Relaxed structures from a DFT study of a free-standing (100) film of 6 cation layers cut from antipolar orthorhombic (Pbca) ZrO2; indexed on a 10.1 × 5.3 × 5.1 Å cell, at -3% biaxial strain, bare

They can include metastable forms, forms that only their symmetry keeps from distorting, and reference structures, such as a clean host or a free molecule. Many lattices were held, and may come from another functional. Learned potentials proposed many of the starting structures, and made any amorphous part.

A bulk crystal (ZrO2), relaxed in r2SCAN+rVV10 with the lattice of the film's plane held:
{"group": "Pbca", "cell": {"a": 4.933, "b": 10.317, "c": 5.105}, "sites": [["O", "8c", 0.0022, 0.5209, 0.2592], ["O", "8c", 0.1406, 0.2064, 0.6154], ["Zr", "8c", 0.2469, 0.6165, 0.9695]]}

A film (24 O and 12 Zr atoms), relaxed in r2SCAN+rVV10:
36
Lattice="4.9327 0 0 0 5.1048 0 0 0 29.3" pbc="T T F"
O 4.781 1.663 6.992
O 2.316 4.112 7.176
Zr 1.061 0.402 7.949
Zr 3.603 2.878 8.136
O 4.855 4.267 9
O 2.452 1.368 9.055
O 4.861 1.732 9.555
O 2.539 3.866 9.868
Zr 3.758 0.233 10.634
Zr 1.348 2.51 10.746
O 0.698 0.496 11.564
O 3.057 1.847 11.702
O 0.624 3.131 12.502
O 3.15 4.473 12.498
Zr 1.259 4.968 13.417
Zr 3.693 2.723 13.474
O 4.926 1.233 14.426
O 2.442 1.325 14.455
O 0.013 3.878 14.845
O 2.462 3.785 14.874
Zr 3.694 0.17 15.826
Zr 1.195 2.415 15.883
O 1.83 0.578 16.797
O 4.236 1.92 16.802
O 4.328 4.399 17.598
O 1.755 3.047 17.736
Zr 1.103 5.062 18.553
Zr 3.627 2.785 18.667
O 4.849 1.314 19.432
O 2.525 4.288 19.744
O 0.001 3.921 20.245
O 2.535 1.72 20.303
Zr 3.786 0.329 21.164
Zr 1.394 2.958 21.352
O 0.14 1.562 22.125
O 2.608 4.219 22.308

A film (24 O and 12 Zr atoms), relaxed in r2SCAN+rVV10:
36
Lattice="4.9327 0 0 0 5.1048 0 0 0 28.9" pbc="T T F"
O 1.895 3.2 6.981
O 4.361 4.451 6.98
Zr 3.627 2.84 7.923
Zr 1.16 4.811 7.923
O 2.441 1.177 8.844
O 4.906 1.367 8.846
O 0.03 3.822 9.371
O 2.497 3.828 9.373
Zr 3.703 0.194 10.296
Zr 1.235 2.352 10.296
O 0.67 0.593 11.233
O 3.136 1.951 11.236
O 0.681 3.14 12.118
O 3.15 4.512 12.128
Zr 3.709 2.711 13.061
Zr 1.249 4.936 13.054
O 4.928 1.228 14.043
O 2.45 1.324 14.049
O 2.47 3.777 14.484
O 0.01 3.868 14.463
Zr 3.694 0.17 15.437
Zr 1.203 2.409 15.489
O 1.828 0.57 16.396
O 4.24 1.913 16.419
O 4.329 4.395 17.208
O 1.759 3.04 17.346
Zr 1.104 5.058 18.158
Zr 3.631 2.783 18.28
O 4.855 1.31 19.043
O 2.525 4.289 19.354
O 2.542 1.722 19.917
O 0.002 3.916 19.854
Zr 3.788 0.326 20.774
Zr 1.396 2.957 20.963
O 0.145 1.558 21.735
O 2.612 4.216 21.92
